Relaxed structures from a DFT study of GaMe3 adsorbed on fluorinated rutile SnO2(110), with 4.7 terminal F and 4.7 bridging F per nm²

They can include metastable forms and reference structures, such as a clean host or a free molecule. Learned potentials proposed many of the starting structures, and made any amorphous part.

A slab (C3F24GaH9O84Sn48), relaxed in r2SCAN+rVV10 with the first 78 atoms held:
169
Lattice="11.7086 0 0 4.0184 10.9974 0 0 0 35" pbc="T T F"
F 2.622 1.834 5.001
F 5.241 3.667 5.001
F 7.865 5.499 5.001
F 10.487 7.33 5.001
F 13.108 9.16 5.001
F 4.019 10.996 5
F 7.162 0.92 5.77
F 9.783 2.751 5.77
F 12.404 4.586 5.769
F 3.317 6.419 5.77
F 5.939 8.251 5.77
F 8.559 10.085 5.769
Sn 11.705 0.003 6.897
Sn 2.618 1.837 6.897
Sn 5.239 3.67 6.898
Sn 7.86 5.502 6.898
Sn 10.481 7.336 6.897
Sn 13.102 9.168 6.897
O 9.626 0.186 7.003
O 4.697 1.655 7.011
O 12.247 2.019 7.004
O 7.318 3.487 7.01
O 3.159 3.853 7.006
O 9.939 5.321 7.011
O 5.781 5.686 7.006
O 12.559 7.154 7.012
O 8.402 7.519 7.005
O 3.473 8.987 7.01
O 11.023 9.352 7.005
O 6.094 10.82 7.011
Sn 5.851 0.004 7.1
Sn 8.472 1.837 7.101
Sn 11.093 3.67 7.098
Sn 13.714 5.503 7.1
Sn 4.627 7.336 7.1
Sn 7.248 9.169 7.099
O 7.161 0.921 8.353
O 9.782 2.755 8.352
O 12.402 4.587 8.352
O 3.316 6.42 8.352
O 5.937 8.254 8.352
O 8.558 10.087 8.352
O 11.704 0.006 8.982
O 2.617 1.838 8.983
O 5.239 3.671 8.984
O 7.86 5.503 8.984
O 10.481 7.336 8.983
O 13.102 9.17 8.983
Sn 1.308 0.92 10.277
Sn 3.929 2.753 10.277
Sn 6.55 4.586 10.278
Sn 9.171 6.419 10.278
Sn 11.792 8.252 10.277
Sn 14.413 10.085 10.277
O 9.217 0.771 10.363
Sn 7.162 0.921 10.416
O 5.106 1.071 10.364
O 11.839 2.604 10.364
Sn 9.783 2.753 10.415
O 7.727 2.903 10.363
O 2.751 4.437 10.364
Sn 12.404 4.586 10.414
O 10.348 4.736 10.364
O 5.373 6.27 10.362
Sn 3.317 6.42 10.415
O 12.969 6.569 10.362
O 7.994 8.103 10.363
Sn 5.938 8.252 10.415
O 3.882 8.402 10.363
O 10.614 9.936 10.362
Sn 8.559 10.085 10.415
O 6.503 10.235 10.362
O 11.706 0.004 11.594
O 2.618 1.837 11.595
O 5.239 3.671 11.595
O 7.86 5.504 11.595
O 10.482 7.336 11.595
O 13.102 9.169 11.594
O 7.15 0.906 12.457
O 9.801 2.76 12.457
O 12.421 4.59 12.47
O 3.324 6.413 12.474
O 5.941 8.243 12.474
O 8.549 10.07 12.47
Sn 0 0 13.631
Sn 2.616 1.835 13.634
Sn 5.242 3.663 13.624
Sn 7.866 5.499 13.624
Sn 10.484 7.336 13.634
Sn 13.105 9.165 13.63
O 9.648 0.157 13.721
O 4.674 1.681 13.719
Sn 8.476 1.834 13.706
O 12.266 1.988 13.736
O 7.301 3.514 13.704
O 9.922 5.351 13.719
O 12.539 7.186 13.734
O 3.449 9.021 13.737
O 11.047 9.323 13.737
O 6.071 10.85 13.734
Sn 11.11 3.682 13.762
O 3.19 3.815 13.751
Sn 2.014 5.504 13.795
O 5.812 5.642 13.769
Sn 4.629 7.333 13.788
O 8.428 7.477 13.75
Sn 7.245 9.161 13.795
Sn 9.852 10.99 13.76
O 7.166 0.963 15.069
O 9.743 2.764 15.074
O 12.397 4.577 15.121
O 3.316 6.421 15.113
O 5.936 8.253 15.113
O 8.57 10.088 15.12
O 11.686 0.034 15.735
O 2.629 1.817 15.736
O 5.297 3.592 15.735
O 7.914 5.423 15.735
O 10.497 7.315 15.736
O 13.083 9.198 15.734
Sn 6.516 4.635 16.929
Sn 1.327 0.894 16.983
Sn 3.934 2.736 16.979
Sn 9.187 6.408 16.981
Sn 11.811 8.225 16.98
Sn 14.427 10.066 16.97
Sn 7.158 0.843 17.072
Sn 9.856 2.727 17.081
O 2.796 4.394 17.109
O 5.386 6.249 17.088
O 12.958 6.586 17.129
O 8.021 8.046 17.107
O 3.865 8.428 17.116
O 6.491 10.251 17.134
O 9.223 0.759 17.169
O 5.125 1.091 17.167
O 11.871 2.55 17.17
Sn 12.433 4.581 17.201
O 10.319 4.722 17.179
Sn 3.317 6.42 17.191
Sn 5.938 8.251 17.191
O 10.655 9.887 17.165
Sn 8.554 10.055 17.199
O 7.696 2.95 17.479
F 11.689 0.007 18.336
F 2.636 1.819 18.337
F 5.268 3.671 18.349
F 7.847 5.481 18.349
F 10.494 7.316 18.337
F 13.109 9.181 18.331
F 12.378 4.539 19.113
F 3.345 6.388 19.101
F 5.966 8.204 19.101
F 8.629 10.093 19.112
F 7.226 1.059 19.163
F 9.617 2.694 19.183
Ga 7.771 2.825 19.485
H 9.536 0.155 20.329
H 6.62 4.718 20.631
H 11.377 9.877 20.644
C 7.075 3.791 20.976
H 12.761 8.867 21.067
C 12.211 9.769 21.34
C 13.123 10.987 21.319
H 6.327 3.171 21.467
H 8.562 0.898 21.607
H 7.893 4.012 21.66
H 13.955 10.882 22.017
H 11.79 9.61 22.334

A slab (C3F24GaH9O84Sn48), relaxed in r2SCAN+rVV10 with the first 78 atoms held:
169
Lattice="11.7086 0 0 4.0184 10.9974 0 0 0 35" pbc="T T F"
F 2.622 1.834 5.001
F 5.241 3.667 5.001
F 7.865 5.499 5.001
F 10.487 7.33 5.001
F 13.108 9.16 5.001
F 4.019 10.996 5
F 7.162 0.92 5.77
F 9.783 2.751 5.77
F 12.404 4.586 5.769
F 3.317 6.419 5.77
F 5.939 8.251 5.77
F 8.559 10.085 5.769
Sn 11.705 0.003 6.897
Sn 2.618 1.837 6.897
Sn 5.239 3.67 6.898
Sn 7.86 5.502 6.898
Sn 10.481 7.336 6.897
Sn 13.102 9.168 6.897
O 9.626 0.186 7.003
O 4.697 1.655 7.011
O 12.247 2.019 7.004
O 7.318 3.487 7.01
O 3.159 3.853 7.006
O 9.939 5.321 7.011
O 5.781 5.686 7.006
O 12.559 7.154 7.012
O 8.402 7.519 7.005
O 3.473 8.987 7.01
O 11.023 9.352 7.005
O 6.094 10.82 7.011
Sn 5.851 0.004 7.1
Sn 8.472 1.837 7.101
Sn 11.093 3.67 7.098
Sn 13.714 5.503 7.1
Sn 4.627 7.336 7.1
Sn 7.248 9.169 7.099
O 7.161 0.921 8.353
O 9.782 2.755 8.352
O 12.402 4.587 8.352
O 3.316 6.42 8.352
O 5.937 8.254 8.352
O 8.558 10.087 8.352
O 11.704 0.006 8.982
O 2.617 1.838 8.983
O 5.239 3.671 8.984
O 7.86 5.503 8.984
O 10.481 7.336 8.983
O 13.102 9.17 8.983
Sn 1.308 0.92 10.277
Sn 3.929 2.753 10.277
Sn 6.55 4.586 10.278
Sn 9.171 6.419 10.278
Sn 11.792 8.252 10.277
Sn 14.413 10.085 10.277
O 9.217 0.771 10.363
Sn 7.162 0.921 10.416
O 5.106 1.071 10.364
O 11.839 2.604 10.364
Sn 9.783 2.753 10.415
O 7.727 2.903 10.363
O 2.751 4.437 10.364
Sn 12.404 4.586 10.414
O 10.348 4.736 10.364
O 5.373 6.27 10.362
Sn 3.317 6.42 10.415
O 12.969 6.569 10.362
O 7.994 8.103 10.363
Sn 5.938 8.252 10.415
O 3.882 8.402 10.363
O 10.614 9.936 10.362
Sn 8.559 10.085 10.415
O 6.503 10.235 10.362
O 11.706 0.004 11.594
O 2.618 1.837 11.595
O 5.239 3.671 11.595
O 7.86 5.504 11.595
O 10.482 7.336 11.595
O 13.102 9.169 11.594
O 7.156 0.917 12.456
O 9.789 2.759 12.457
O 12.41 4.591 12.466
O 3.317 6.42 12.468
O 5.937 8.252 12.468
O 8.551 10.08 12.465
Sn 11.706 0.004 13.628
Sn 2.617 1.837 13.631
Sn 5.238 3.671 13.628
Sn 7.86 5.504 13.629
Sn 10.481 7.336 13.631
Sn 13.102 9.168 13.627
O 9.649 0.156 13.706
O 4.673 1.687 13.712
Sn 8.474 1.839 13.741
O 12.27 1.988 13.712
O 7.296 3.52 13.707
O 3.183 3.818 13.719
O 9.917 5.353 13.713
O 5.806 5.651 13.721
O 12.536 7.187 13.719
O 8.426 7.486 13.718
O 3.448 9.022 13.72
O 11.045 9.319 13.711
O 6.071 10.853 13.718
Sn 11.1 3.675 13.766
Sn 13.716 5.505 13.785
Sn 4.627 7.336 13.781
Sn 7.246 9.167 13.786
Sn 9.861 10.996 13.759
O 7.165 0.923 15.057
O 9.778 2.751 15.068
O 12.397 4.582 15.1
O 3.316 6.419 15.095
O 5.938 8.253 15.097
O 8.566 10.091 15.099
O 11.698 0.019 15.715
O 2.617 1.836 15.72
O 5.247 3.656 15.715
O 7.871 5.492 15.716
O 10.479 7.337 15.72
O 13.091 9.183 15.714
Sn 6.544 4.595 16.95
Sn 14.419 10.078 16.949
Sn 1.308 0.918 16.964
Sn 3.926 2.758 16.959
Sn 9.168 6.422 16.964
Sn 11.794 8.25 16.959
O 9.233 0.743 17.109
Sn 7.162 0.921 17.094
O 5.107 1.112 17.127
O 11.838 2.564 17.129
Sn 9.781 2.754 17.116
O 7.704 2.928 17.109
O 2.77 4.403 17.094
O 10.309 4.75 17.128
O 5.394 6.239 17.085
O 12.943 6.6 17.094
O 8.02 8.075 17.101
O 3.859 8.434 17.084
O 10.654 9.924 17.126
O 6.485 10.271 17.099
Sn 12.405 4.588 17.177
Sn 3.316 6.42 17.172
Sn 5.937 8.252 17.174
Sn 8.557 10.085 17.177
F 11.694 0.006 18.31
F 2.621 1.837 18.31
F 5.246 3.668 18.31
F 7.857 5.491 18.31
F 10.482 7.34 18.31
F 13.102 9.179 18.31
F 7.279 1 19.098
F 9.641 2.659 19.102
F 12.362 4.559 19.087
F 3.312 6.418 19.079
F 5.944 8.259 19.081
F 8.619 10.13 19.091
H 6.548 3.491 20.502
H 13.41 10.466 20.493
Ga 8.407 1.789 20.576
H 10.652 0.679 20.803
H 8.111 4.275 20.816
C 9.634 0.376 21.048
C 7.484 3.416 21.056
H 5.591 0.863 21.28
H 10.735 10.393 21.418
C 6.392 0.354 21.796
H 9.579 0.149 22.112
H 7.252 3.435 22.12
H 6.651 0.644 22.804

A slab (C3F24GaH9O84Sn48), relaxed in r2SCAN+rVV10 with the first 78 atoms held:
169
Lattice="11.7086 0 0 4.0184 10.9974 0 0 0 35" pbc="T T F"
F 2.622 1.834 5.001
F 5.241 3.667 5.001
F 7.865 5.499 5.001
F 10.487 7.33 5.001
F 13.108 9.16 5.001
F 4.019 10.996 5
F 7.162 0.92 5.77
F 9.783 2.751 5.77
F 12.404 4.586 5.769
F 3.317 6.419 5.77
F 5.939 8.251 5.77
F 8.559 10.085 5.769
Sn 11.705 0.003 6.897
Sn 2.618 1.837 6.897
Sn 5.239 3.67 6.898
Sn 7.86 5.502 6.898
Sn 10.481 7.336 6.897
Sn 13.102 9.168 6.897
O 9.626 0.186 7.003
O 4.697 1.655 7.011
O 12.247 2.019 7.004
O 7.318 3.487 7.01
O 3.159 3.853 7.006
O 9.939 5.321 7.011
O 5.781 5.686 7.006
O 12.559 7.154 7.012
O 8.402 7.519 7.005
O 3.473 8.987 7.01
O 11.023 9.352 7.005
O 6.094 10.82 7.011
Sn 5.851 0.004 7.1
Sn 8.472 1.837 7.101
Sn 11.093 3.67 7.098
Sn 13.714 5.503 7.1
Sn 4.627 7.336 7.1
Sn 7.248 9.169 7.099
O 7.161 0.921 8.353
O 9.782 2.755 8.352
O 12.402 4.587 8.352
O 3.316 6.42 8.352
O 5.937 8.254 8.352
O 8.558 10.087 8.352
O 11.704 0.006 8.982
O 2.617 1.838 8.983
O 5.239 3.671 8.984
O 7.86 5.503 8.984
O 10.481 7.336 8.983
O 13.102 9.17 8.983
Sn 1.308 0.92 10.277
Sn 3.929 2.753 10.277
Sn 6.55 4.586 10.278
Sn 9.171 6.419 10.278
Sn 11.792 8.252 10.277
Sn 14.413 10.085 10.277
O 9.217 0.771 10.363
Sn 7.162 0.921 10.416
O 5.106 1.071 10.364
O 11.839 2.604 10.364
Sn 9.783 2.753 10.415
O 7.727 2.903 10.363
O 2.751 4.437 10.364
Sn 12.404 4.586 10.414
O 10.348 4.736 10.364
O 5.373 6.27 10.362
Sn 3.317 6.42 10.415
O 12.969 6.569 10.362
O 7.994 8.103 10.363
Sn 5.938 8.252 10.415
O 3.882 8.402 10.363
O 10.614 9.936 10.362
Sn 8.559 10.085 10.415
O 6.503 10.235 10.362
O 11.706 0.004 11.594
O 2.618 1.837 11.595
O 5.239 3.671 11.595
O 7.86 5.504 11.595
O 10.482 7.336 11.595
O 13.102 9.169 11.594
O 7.162 0.921 12.455
O 9.791 2.759 12.463
O 12.406 4.586 12.468
O 3.318 6.418 12.467
O 5.937 8.25 12.468
O 8.55 10.079 12.462
Sn 11.705 0.003 13.63
Sn 2.617 1.836 13.627
Sn 5.24 3.67 13.625
Sn 7.862 5.504 13.629
Sn 10.482 7.335 13.631
Sn 13.103 9.168 13.628
Sn 5.845 0 13.748
O 9.648 0.154 13.709
O 4.674 1.686 13.709
O 12.27 1.985 13.717
O 7.297 3.52 13.708
O 3.185 3.817 13.723
O 9.917 5.354 13.716
O 5.806 5.651 13.721
O 12.537 7.187 13.717
O 8.427 7.486 13.717
O 3.449 9.02 13.717
O 11.046 9.319 13.709
O 6.07 10.851 13.715
Sn 8.479 1.842 13.751
Sn 11.098 3.672 13.782
Sn 13.715 5.503 13.78
Sn 4.626 7.335 13.781
Sn 7.244 9.165 13.781
O 7.159 0.923 15.052
O 9.776 2.748 15.092
O 12.402 4.588 15.097
O 3.316 6.42 15.094
O 5.938 8.254 15.098
O 8.567 10.09 15.089
O 11.697 0.008 15.718
O 2.623 1.821 15.714
O 5.254 3.654 15.712
O 7.872 5.495 15.716
O 10.479 7.345 15.72
O 13.094 9.178 15.716
Sn 3.924 2.756 16.939
Sn 6.55 4.591 16.948
Sn 1.306 0.916 16.96
Sn 9.175 6.418 16.963
Sn 11.797 8.248 16.96
Sn 14.414 10.078 16.958
O 9.215 0.73 17.119
Sn 7.16 0.924 17.083
O 5.099 1.107 17.125
O 11.859 2.566 17.098
O 7.694 2.921 17.121
O 2.776 4.401 17.083
O 10.322 4.761 17.112
O 5.398 6.234 17.087
O 12.948 6.599 17.099
O 8.023 8.073 17.103
O 3.859 8.431 17.097
O 10.651 9.924 17.125
O 6.489 10.268 17.108
Sn 9.788 2.75 17.164
Sn 12.407 4.585 17.174
Sn 3.318 6.417 17.171
Sn 5.937 8.249 17.174
Sn 8.56 10.079 17.157
F 11.695 0.006 18.31
F 2.634 1.833 18.309
F 5.24 3.659 18.313
F 7.859 5.491 18.31
F 10.482 7.348 18.313
F 13.099 9.174 18.317
F 7.129 0.965 19.108
F 9.74 2.684 19.087
F 12.407 4.56 19.084
F 3.336 6.388 19.081
F 5.957 8.254 19.085
F 8.617 10.122 19.088
H 4.49 0.818 20.274
H 6.669 3.918 20.453
H 4.43 2.661 20.612
H 8.359 3.461 20.756
Ga 6.919 1.451 20.988
C 4.581 1.651 20.967
C 7.329 3.337 21.094
H 10.442 10.011 21.231
H 12.147 10.342 21.591
C 11.123 10.685 21.751
H 4.401 1.46 22.018
H 7.222 3.687 22.121
H 10.905 10.675 22.818

A slab (C3F24GaH9O84Sn48), relaxed in r2SCAN+rVV10 with the first 78 atoms held:
169
Lattice="11.7086 0 0 4.0184 10.9974 0 0 0 35" pbc="T T F"
F 2.622 1.834 5.001
F 5.241 3.667 5.001
F 7.865 5.499 5.001
F 10.487 7.33 5.001
F 13.108 9.16 5.001
F 4.019 10.996 5
F 7.162 0.92 5.77
F 9.783 2.751 5.77
F 12.404 4.586 5.769
F 3.317 6.419 5.77
F 5.939 8.251 5.77
F 8.559 10.085 5.769
Sn 11.705 0.003 6.897
Sn 2.618 1.837 6.897
Sn 5.239 3.67 6.898
Sn 7.86 5.502 6.898
Sn 10.481 7.336 6.897
Sn 13.102 9.168 6.897
O 9.626 0.186 7.003
O 4.697 1.655 7.011
O 12.247 2.019 7.004
O 7.318 3.487 7.01
O 3.159 3.853 7.006
O 9.939 5.321 7.011
O 5.781 5.686 7.006
O 12.559 7.154 7.012
O 8.402 7.519 7.005
O 3.473 8.987 7.01
O 11.023 9.352 7.005
O 6.094 10.82 7.011
Sn 5.851 0.004 7.1
Sn 8.472 1.837 7.101
Sn 11.093 3.67 7.098
Sn 13.714 5.503 7.1
Sn 4.627 7.336 7.1
Sn 7.248 9.169 7.099
O 7.161 0.921 8.353
O 9.782 2.755 8.352
O 12.402 4.587 8.352
O 3.316 6.42 8.352
O 5.937 8.254 8.352
O 8.558 10.087 8.352
O 11.704 0.006 8.982
O 2.617 1.838 8.983
O 5.239 3.671 8.984
O 7.86 5.503 8.984
O 10.481 7.336 8.983
O 13.102 9.17 8.983
Sn 1.308 0.92 10.277
Sn 3.929 2.753 10.277
Sn 6.55 4.586 10.278
Sn 9.171 6.419 10.278
Sn 11.792 8.252 10.277
Sn 14.413 10.085 10.277
O 9.217 0.771 10.363
Sn 7.162 0.921 10.416
O 5.106 1.071 10.364
O 11.839 2.604 10.364
Sn 9.783 2.753 10.415
O 7.727 2.903 10.363
O 2.751 4.437 10.364
Sn 12.404 4.586 10.414
O 10.348 4.736 10.364
O 5.373 6.27 10.362
Sn 3.317 6.42 10.415
O 12.969 6.569 10.362
O 7.994 8.103 10.363
Sn 5.938 8.252 10.415
O 3.882 8.402 10.363
O 10.614 9.936 10.362
Sn 8.559 10.085 10.415
O 6.503 10.235 10.362
O 11.706 0.004 11.594
O 2.618 1.837 11.595
O 5.239 3.671 11.595
O 7.86 5.504 11.595
O 10.482 7.336 11.595
O 13.102 9.169 11.594
O 7.162 0.921 12.469
O 9.777 2.749 12.466
O 12.397 4.582 12.456
O 3.322 6.423 12.455
O 5.946 8.258 12.465
O 8.559 10.086 12.469
Sn 11.706 0.005 13.63
Sn 2.618 1.836 13.629
Sn 5.24 3.67 13.628
Sn 7.861 5.503 13.631
Sn 10.48 7.336 13.629
Sn 13.103 9.17 13.627
O 9.651 0.153 13.719
O 4.673 1.69 13.72
O 12.27 1.987 13.712
O 7.295 3.522 13.719
O 3.182 3.821 13.707
O 9.916 5.353 13.713
Sn 13.713 5.502 13.74
O 5.805 5.654 13.712
O 12.538 7.185 13.706
O 8.425 7.485 13.718
O 3.451 9.02 13.711
O 11.048 9.316 13.721
O 6.07 10.852 13.718
Sn 5.851 0.005 13.781
Sn 8.47 1.836 13.786
Sn 11.087 3.665 13.766
Sn 4.636 7.342 13.759
Sn 7.251 9.171 13.786
O 7.162 0.921 15.096
O 9.79 2.759 15.1
O 12.409 4.59 15.068
O 3.313 6.418 15.056
O 5.93 8.247 15.099
O 8.558 10.085 15.097
O 11.707 0.005 15.72
O 2.607 1.849 15.716
O 5.231 3.685 15.715
O 7.861 5.505 15.72
O 10.488 7.322 15.716
O 13.114 9.156 15.714
Sn 11.786 8.261 16.949
Sn 1.31 0.919 16.963
Sn 3.934 2.746 16.95
Sn 6.552 4.583 16.959
Sn 9.17 6.423 16.964
Sn 14.411 10.089 16.959
O 9.243 0.741 17.094
O 5.083 1.102 17.086
O 11.877 2.59 17.128
O 7.708 2.938 17.094
O 2.774 4.413 17.11
Sn 12.405 4.587 17.116
O 10.349 4.777 17.129
O 5.37 6.228 17.125
Sn 3.315 6.42 17.092
O 12.953 6.598 17.107
O 8.011 8.068 17.099
O 3.843 8.415 17.125
O 10.637 9.904 17.085
O 6.476 10.263 17.101
Sn 7.162 0.921 17.173
Sn 9.782 2.753 17.177
Sn 5.939 8.253 17.176
Sn 8.559 10.086 17.174
F 11.705 0.001 18.309
F 2.62 1.849 18.31
F 5.231 3.673 18.31
F 7.857 5.504 18.31
F 10.494 7.335 18.31
F 13.102 9.159 18.309
F 7.167 0.923 19.08
F 9.823 2.782 19.087
F 12.547 4.683 19.102
F 3.196 6.349 19.096
F 5.88 8.204 19.09
F 8.552 10.08 19.081
H 3.984 3.901 20.547
H 12.773 7.859 20.49
Ga 2.078 5.552 20.575
H 2.428 3.067 20.743
H 11.533 6.636 20.835
C 3.016 3.933 21.048
C 12.552 6.955 21.058
H 4.889 6.641 21.185
H 3.647 7.966 21.567
C 4.085 7.008 21.806
H 3.186 3.881 22.123
H 12.625 7.192 22.119
H 3.924 6.582 22.787
